Relaxed structures from a DFT study of the etch step *NbCl2 + *Cl → NbCl3(g) (the Nb is an adatom, and takes Cl from the terrace) on Nb(110) with 4.9 Cl per nm² on its terrace

They can include metastable forms and reference structures, such as a clean host or a free molecule. Learned potentials proposed many of the starting structures, and made any amorphous part.

A slab (Cl8Nb65), relaxed in r2SCAN+rVV10 with the first 32 atoms held:
73
Lattice="11.4108 0 0 -3.8036 10.7582 0 0 0 22.5" pbc="T T F"
Nb 0.951 1.345 6
Nb 3.804 1.345 6
Nb 6.656 1.345 6
Nb 9.509 1.345 6
Nb 0 4.034 6
Nb 2.853 4.034 6
Nb 5.705 4.034 6
Nb 8.558 4.034 6
Nb -0.951 6.724 6
Nb 1.902 6.724 6
Nb 4.755 6.724 6
Nb 7.607 6.724 6
Nb -1.902 9.413 6
Nb 0.951 9.413 6
Nb 3.804 9.413 6
Nb 6.656 9.413 6
Nb 0 0 8.329
Nb 2.853 0 8.329
Nb 5.705 0 8.329
Nb 8.558 0 8.329
Nb -0.951 2.69 8.329
Nb 1.902 2.69 8.329
Nb 4.755 2.69 8.329
Nb 7.607 2.69 8.329
Nb -1.902 5.379 8.329
Nb 0.951 5.379 8.329
Nb 3.804 5.379 8.329
Nb 6.656 5.379 8.329
Nb -2.853 8.069 8.329
Nb 0 8.069 8.329
Nb 2.853 8.069 8.329
Nb 5.705 8.069 8.329
Nb 6.65 1.324 10.644
Nb -0.941 6.748 10.611
Nb 1.848 6.736 10.611
Nb 4.715 6.719 10.559
Nb 7.627 6.681 10.602
Nb -1.911 9.415 10.644
Nb 3.781 9.431 10.626
Nb 6.672 9.448 10.638
Nb 0.965 1.332 10.674
Nb 9.517 1.349 10.68
Nb 3.834 1.36 10.656
Nb 0.003 4.019 10.668
Nb 2.839 4.042 10.678
Nb 5.744 4.042 10.668
Nb 8.579 4.017 10.678
Nb 0.934 9.435 10.709
Nb 5.736 8.096 12.695
Nb 3.76 5.465 12.835
Nb 1.91 2.641 12.939
Nb 7.58 2.597 12.887
Nb -1.841 5.439 12.878
Nb 8.539 7.999 12.94
Nb 0.061 0.008 13.037
Nb 2.873 0.048 13.011
Nb 4.808 2.743 13.045
Nb 6.737 5.391 13.014
Nb -0.165 8.109 12.977
Nb 2.758 8.115 13.012
Nb 8.566 0.001 13.11
Nb 5.717 0.093 13.05
Nb -0.901 2.64 13.128
Nb 0.926 5.412 13.051
Cl 8.528 4.058 14.742
Nb 4.656 7.283 14.727
Cl -2.14 9.49 14.84
Cl 4.174 1.147 14.93
Cl 0.681 3.691 14.924
Cl 1.186 7.164 14.92
Cl 10.064 0.886 14.985
Cl 5.106 4.763 14.963
Cl 3.413 9.644 15.044

A slab (Cl8Nb65), relaxed in r2SCAN+rVV10 with the first 32 atoms held:
73
Lattice="11.4108 0 0 -3.8036 10.7582 0 0 0 22.5" pbc="T T F"
Nb 0.951 1.345 6
Nb 3.804 1.345 6
Nb 6.656 1.345 6
Nb 9.509 1.345 6
Nb 0 4.034 6
Nb 2.853 4.034 6
Nb 5.705 4.034 6
Nb 8.558 4.034 6
Nb -0.951 6.724 6
Nb 1.902 6.724 6
Nb 4.755 6.724 6
Nb 7.607 6.724 6
Nb -1.902 9.413 6
Nb 0.951 9.413 6
Nb 3.804 9.413 6
Nb 6.656 9.413 6
Nb 0 0 8.329
Nb 2.853 0 8.329
Nb 5.705 0 8.329
Nb 8.558 0 8.329
Nb -0.951 2.69 8.329
Nb 1.902 2.69 8.329
Nb 4.755 2.69 8.329
Nb 7.607 2.69 8.329
Nb -1.902 5.379 8.329
Nb 0.951 5.379 8.329
Nb 3.804 5.379 8.329
Nb 6.656 5.379 8.329
Nb -2.853 8.069 8.329
Nb 0 8.069 8.329
Nb 2.853 8.069 8.329
Nb 5.705 8.069 8.329
Nb 6.656 1.341 10.648
Nb 9.541 1.31 10.637
Nb 3.779 1.376 10.641
Nb 2.807 4.011 10.627
Nb 5.756 4.01 10.647
Nb 1.89 6.741 10.631
Nb 7.588 6.69 10.641
Nb 4.771 6.76 10.58
Nb 3.791 9.449 10.623
Nb 0.954 1.344 10.676
Nb -0.011 4.049 10.655
Nb 8.585 4.017 10.652
Nb -0.962 6.736 10.678
Nb -1.902 9.389 10.66
Nb 0.918 9.429 10.699
Nb 6.652 9.407 10.667
Nb 3.772 5.303 12.683
Nb 5.588 0.119 12.886
Nb 7.717 2.636 12.867
Nb 9.508 5.365 12.932
Nb 5.639 8.044 12.89
Nb 2.838 0.044 13.013
Nb -0.924 2.627 13.04
Nb 1.855 2.717 12.984
Nb 8.516 7.959 12.975
Nb -0.101 8.089 12.986
Nb 2.833 8.126 13.023
Nb -3.767 10.718 12.985
Nb 4.782 10.731 13.034
Nb 4.785 2.676 13.069
Nb 6.71 5.321 13.081
Nb 0.962 5.426 13.061
Nb 3.954 6.534 14.773
Cl -1.821 9.255 14.85
Cl 10.051 0.918 14.924
Cl 3.244 1.755 14.92
Cl 6.434 3.444 14.906
Cl -0.464 4.306 14.886
Cl 3.13 10.035 14.865
Cl 1.434 7.101 15.028
Cl 6.389 6.923 15.154

A slab (Cl8Nb65), relaxed in r2SCAN+rVV10 with the first 32 atoms held:
73
Lattice="11.4108 0 0 -3.8036 10.7582 0 0 0 22.5" pbc="T T F"
Nb 0.951 1.345 6
Nb 3.804 1.345 6
Nb 6.656 1.345 6
Nb 9.509 1.345 6
Nb 0 4.034 6
Nb 2.853 4.034 6
Nb 5.705 4.034 6
Nb 8.558 4.034 6
Nb -0.951 6.724 6
Nb 1.902 6.724 6
Nb 4.755 6.724 6
Nb 7.607 6.724 6
Nb -1.902 9.413 6
Nb 0.951 9.413 6
Nb 3.804 9.413 6
Nb 6.656 9.413 6
Nb 0 0 8.329
Nb 2.853 0 8.329
Nb 5.705 0 8.329
Nb 8.558 0 8.329
Nb -0.951 2.69 8.329
Nb 1.902 2.69 8.329
Nb 4.755 2.69 8.329
Nb 7.607 2.69 8.329
Nb -1.902 5.379 8.329
Nb 0.951 5.379 8.329
Nb 3.804 5.379 8.329
Nb 6.656 5.379 8.329
Nb -2.853 8.069 8.329
Nb 0 8.069 8.329
Nb 2.853 8.069 8.329
Nb 5.705 8.069 8.329
Nb 6.633 1.328 10.644
Nb 2.824 4.007 10.649
Nb 5.746 4.004 10.625
Nb 1.88 6.737 10.625
Nb 4.754 6.742 10.55
Nb -0.935 6.751 10.637
Nb 0.903 9.409 10.642
Nb 3.786 9.47 10.589
Nb 0.964 1.339 10.683
Nb 9.501 1.35 10.713
Nb 3.808 1.35 10.668
Nb -0.011 4.034 10.688
Nb 8.583 4.04 10.665
Nb 7.617 6.682 10.659
Nb -1.904 9.388 10.661
Nb 6.661 9.407 10.678
Nb 3.785 5.322 12.696
Nb 5.602 8.076 12.839
Nb 7.556 2.681 12.948
Nb -1.844 5.455 12.881
Nb 2.79 8.133 12.879
Nb -3.755 10.743 12.903
Nb 1.815 10.749 12.91
Nb 1.91 2.669 13.035
Nb 4.779 2.679 13.022
Nb 6.658 5.311 13.003
Nb -0.052 8.057 13.049
Nb -0.94 2.685 13.132
Nb 0.933 5.392 13.107
Nb 8.533 8.013 13.058
Nb -0.963 10.729 13.063
Nb 4.698 10.74 13.051
Nb 4.197 6.689 14.712
Cl 8.59 4.12 14.787
Cl 10.147 0.784 14.901
Cl 6.825 1.083 14.854
Cl 3.372 1.663 14.916
Cl 0.584 3.705 14.975
Cl 1.628 7.138 15.009
Cl 6.727 7.055 14.961
Cl -1.556 9.093 14.952

A slab (Cl5Nb64), relaxed in r2SCAN+rVV10 with the first 32 atoms held:
69
Lattice="11.4108 0 0 -3.8036 10.7582 0 0 0 22.5" pbc="T T F"
Nb 0.951 1.345 6
Nb 3.804 1.345 6
Nb 6.656 1.345 6
Nb 9.509 1.345 6
Nb 0 4.034 6
Nb 2.853 4.034 6
Nb 5.705 4.034 6
Nb 8.558 4.034 6
Nb -0.951 6.724 6
Nb 1.902 6.724 6
Nb 4.755 6.724 6
Nb 7.607 6.724 6
Nb -1.902 9.413 6
Nb 0.951 9.413 6
Nb 3.804 9.413 6
Nb 6.656 9.413 6
Nb 0 0 8.329
Nb 2.853 0 8.329
Nb 5.705 0 8.329
Nb 8.558 0 8.329
Nb -0.951 2.69 8.329
Nb 1.902 2.69 8.329
Nb 4.755 2.69 8.329
Nb 7.607 2.69 8.329
Nb -1.902 5.379 8.329
Nb 0.951 5.379 8.329
Nb 3.804 5.379 8.329
Nb 6.656 5.379 8.329
Nb -2.853 8.069 8.329
Nb 0 8.069 8.329
Nb 2.853 8.069 8.329
Nb 5.705 8.069 8.329
Nb 3.826 1.354 10.624
Nb -0.928 6.744 10.622
Nb 1.906 6.729 10.615
Nb 4.747 6.727 10.626
Nb 7.592 6.704 10.619
Nb 0.941 9.393 10.615
Nb 3.798 9.415 10.643
Nb 0.949 1.334 10.705
Nb 6.656 1.328 10.657
Nb 9.486 1.355 10.728
Nb -0.011 4.032 10.702
Nb 2.842 4.029 10.656
Nb 5.704 4.04 10.685
Nb 8.573 4.042 10.669
Nb -1.899 9.413 10.676
Nb 6.66 9.423 10.682
Nb 3.787 5.398 12.843
Nb 5.698 8.05 12.829
Nb 2.925 0.034 12.912
Nb 1.972 2.643 12.907
Nb 4.72 2.69 12.936
Nb 6.616 5.426 12.926
Nb -1.89 5.488 12.899
Nb 0.066 8.027 12.913
Nb 8.527 7.999 12.911
Nb 2.829 8.063 12.869
Nb 1.901 10.665 12.92
Nb 7.554 2.703 12.959
Nb 0.923 5.424 12.955
Nb -3.774 10.717 12.991
Nb 4.753 10.747 13.008
Nb 10.402 2.693 13.101
Cl 6.256 1.503 14.812
Cl 0.639 3.723 14.844
Cl 8.447 4.229 14.793
Cl -2.034 9.51 14.757
Cl 10.027 0.862 14.923

A slab (Cl8Nb65), relaxed in r2SCAN+rVV10 with the first 32 atoms held:
73
Lattice="11.4108 0 0 -3.8036 10.7582 0 0 0 22.5" pbc="T T F"
Nb 0.951 1.345 6
Nb 3.804 1.345 6
Nb 6.656 1.345 6
Nb 9.509 1.345 6
Nb 0 4.034 6
Nb 2.853 4.034 6
Nb 5.705 4.034 6
Nb 8.558 4.034 6
Nb -0.951 6.724 6
Nb 1.902 6.724 6
Nb 4.755 6.724 6
Nb 7.607 6.724 6
Nb -1.902 9.413 6
Nb 0.951 9.413 6
Nb 3.804 9.413 6
Nb 6.656 9.413 6
Nb 0 0 8.329
Nb 2.853 0 8.329
Nb 5.705 0 8.329
Nb 8.558 0 8.329
Nb -0.951 2.69 8.329
Nb 1.902 2.69 8.329
Nb 4.755 2.69 8.329
Nb 7.607 2.69 8.329
Nb -1.902 5.379 8.329
Nb 0.951 5.379 8.329
Nb 3.804 5.379 8.329
Nb 6.656 5.379 8.329
Nb -2.853 8.069 8.329
Nb 0 8.069 8.329
Nb 2.853 8.069 8.329
Nb 5.705 8.069 8.329
Nb 0.012 4.044 10.611
Nb 2.802 4.032 10.567
Nb 5.677 4.051 10.571
Nb -0.949 6.703 10.631
Nb 4.734 6.763 10.63
Nb 0.967 9.433 10.644
Nb 3.786 9.405 10.641
Nb 0.943 1.33 10.682
Nb 3.79 1.342 10.667
Nb 9.519 1.336 10.696
Nb 6.699 1.36 10.653
Nb 8.573 3.999 10.653
Nb 1.883 6.748 10.683
Nb 7.613 6.745 10.659
Nb -1.889 9.407 10.669
Nb 6.659 9.419 10.684
Nb 4.655 2.778 12.825
Nb 6.606 5.424 12.782
Nb -0.847 2.748 12.882
Nb 3.673 5.446 12.875
Nb -2.79 8.095 12.947
Nb 4.729 10.666 12.889
Nb 5.772 0.086 12.998
Nb 1.914 2.741 13.018
Nb 9.53 5.301 13.011
Nb 0.878 5.359 12.968
Nb -0.007 8.071 12.981
Nb 2.813 8.187 13.029
Nb -0.937 10.69 12.981
Nb 7.64 2.688 13.099
Nb 5.674 8.071 13.111
Nb -3.745 10.707 13.13
Cl 9.462 1.389 14.745
Nb 5.231 4.471 14.765
Cl 1.616 1.066 14.921
Cl -0.581 6.454 14.876
Cl 1.028 9.424 14.854
Cl 5.918 1.958 14.976
Cl 7.902 4.615 14.957
Cl 4.165 6.921 14.992
Cl 7.249 8.867 14.968

A slab (Cl8Nb65), relaxed in r2SCAN+rVV10 with the first 32 atoms held:
73
Lattice="11.4108 0 0 -3.8036 10.7582 0 0 0 22.5" pbc="T T F"
Nb 0.951 1.345 6
Nb 3.804 1.345 6
Nb 6.656 1.345 6
Nb 9.509 1.345 6
Nb 0 4.034 6
Nb 2.853 4.034 6
Nb 5.705 4.034 6
Nb 8.558 4.034 6
Nb -0.951 6.724 6
Nb 1.902 6.724 6
Nb 4.755 6.724 6
Nb 7.607 6.724 6
Nb -1.902 9.413 6
Nb 0.951 9.413 6
Nb 3.804 9.413 6
Nb 6.656 9.413 6
Nb 0 0 8.329
Nb 2.853 0 8.329
Nb 5.705 0 8.329
Nb 8.558 0 8.329
Nb -0.951 2.69 8.329
Nb 1.902 2.69 8.329
Nb 4.755 2.69 8.329
Nb 7.607 2.69 8.329
Nb -1.902 5.379 8.329
Nb 0.951 5.379 8.329
Nb 3.804 5.379 8.329
Nb 6.656 5.379 8.329
Nb -2.853 8.069 8.329
Nb 0 8.069 8.329
Nb 2.853 8.069 8.329
Nb 5.705 8.069 8.329
Nb 0.004 4.05 10.643
Nb 2.791 4.031 10.587
Nb 5.684 4.048 10.575
Nb -0.955 6.707 10.601
Nb 7.609 6.749 10.644
Nb 1.901 6.773 10.619
Nb 4.74 6.755 10.622
Nb 3.781 9.394 10.64
Nb 0.942 1.348 10.713
Nb 3.805 1.344 10.686
Nb 9.513 1.318 10.679
Nb 6.699 1.355 10.654
Nb 8.593 4.01 10.698
Nb -1.887 9.424 10.657
Nb 0.966 9.426 10.668
Nb 6.664 9.419 10.675
Nb 4.666 2.778 12.83
Nb 6.633 5.429 12.772
Nb -0.908 2.689 12.924
Nb 0.907 5.495 12.901
Nb 3.701 5.452 12.864
Nb -0.028 8.021 12.917
Nb -2.768 8.061 12.911
Nb 4.735 10.664 12.883
Nb 5.794 0.083 13.004
Nb -1.845 5.418 12.999
Nb 2.812 8.158 13.032
Nb -0.917 10.719 12.976
Nb 1.887 2.734 13.087
Nb 7.649 2.664 13.101
Nb 5.679 8.07 13.099
Nb -3.749 10.755 13.134
Cl 9.423 1.297 14.793
Cl 0.113 4.072 14.836
Nb 5.261 4.476 14.761
Cl 0.941 9.383 14.807
Cl 7.957 4.656 14.932
Cl 7.272 8.863 14.928
Cl 1.676 0.971 14.957
Cl 5.921 1.972 14.997
Cl 4.199 6.915 14.999

A slab (Cl8Nb65), relaxed in r2SCAN+rVV10 with the first 32 atoms held:
73
Lattice="11.4108 0 0 -3.8036 10.7582 0 0 0 22.5" pbc="T T F"
Nb 0.951 1.345 6
Nb 3.804 1.345 6
Nb 6.656 1.345 6
Nb 9.509 1.345 6
Nb 0 4.034 6
Nb 2.853 4.034 6
Nb 5.705 4.034 6
Nb 8.558 4.034 6
Nb -0.951 6.724 6
Nb 1.902 6.724 6
Nb 4.755 6.724 6
Nb 7.607 6.724 6
Nb -1.902 9.413 6
Nb 0.951 9.413 6
Nb 3.804 9.413 6
Nb 6.656 9.413 6
Nb 0 0 8.329
Nb 2.853 0 8.329
Nb 5.705 0 8.329
Nb 8.558 0 8.329
Nb -0.951 2.69 8.329
Nb 1.902 2.69 8.329
Nb 4.755 2.69 8.329
Nb 7.607 2.69 8.329
Nb -1.902 5.379 8.329
Nb 0.951 5.379 8.329
Nb 3.804 5.379 8.329
Nb 6.656 5.379 8.329
Nb -2.853 8.069 8.329
Nb 0 8.069 8.329
Nb 2.853 8.069 8.329
Nb 5.705 8.069 8.329
Nb 9.504 1.318 10.644
Nb 6.686 1.35 10.638
Nb 2.789 4.032 10.589
Nb 5.698 4.053 10.574
Nb 4.74 6.742 10.619
Nb 1.894 6.766 10.63
Nb 3.808 1.339 10.655
Nb 0.962 1.357 10.673
Nb -0.011 4.048 10.676
Nb 8.592 4.018 10.668
Nb -0.956 6.717 10.666
Nb 7.599 6.755 10.659
Nb -1.892 9.412 10.681
Nb 0.975 9.414 10.659
Nb 3.797 9.41 10.669
Nb 6.653 9.419 10.65
Nb 4.682 2.746 12.821
Nb 6.655 5.433 12.803
Nb 2.89 0.001 12.909
Nb 10.458 2.607 12.894
Nb 3.73 5.416 12.876
Nb 0.963 5.469 12.899
Nb 4.765 10.736 12.857
Nb 5.776 0.035 13.023
Nb 7.658 2.665 13.037
Nb 0.004 8.057 13.044
Nb 2.826 8.111 13.039
Nb 8.521 8.101 13.001
Nb 0.029 0.026 13.061
Nb 1.926 2.744 13.059
Nb -1.846 5.385 13.087
Nb 5.668 8.05 13.077
Cl 0.001 4.032 14.785
Nb 5.293 4.393 14.771
Cl 1.624 0.956 14.9
Cl -1.479 7.195 14.926
Cl 6.989 9.142 14.923
Cl 1.311 9.222 14.908
Cl 5.984 1.884 14.952
Cl 7.93 4.479 14.962
Cl 4.246 6.86 15.001
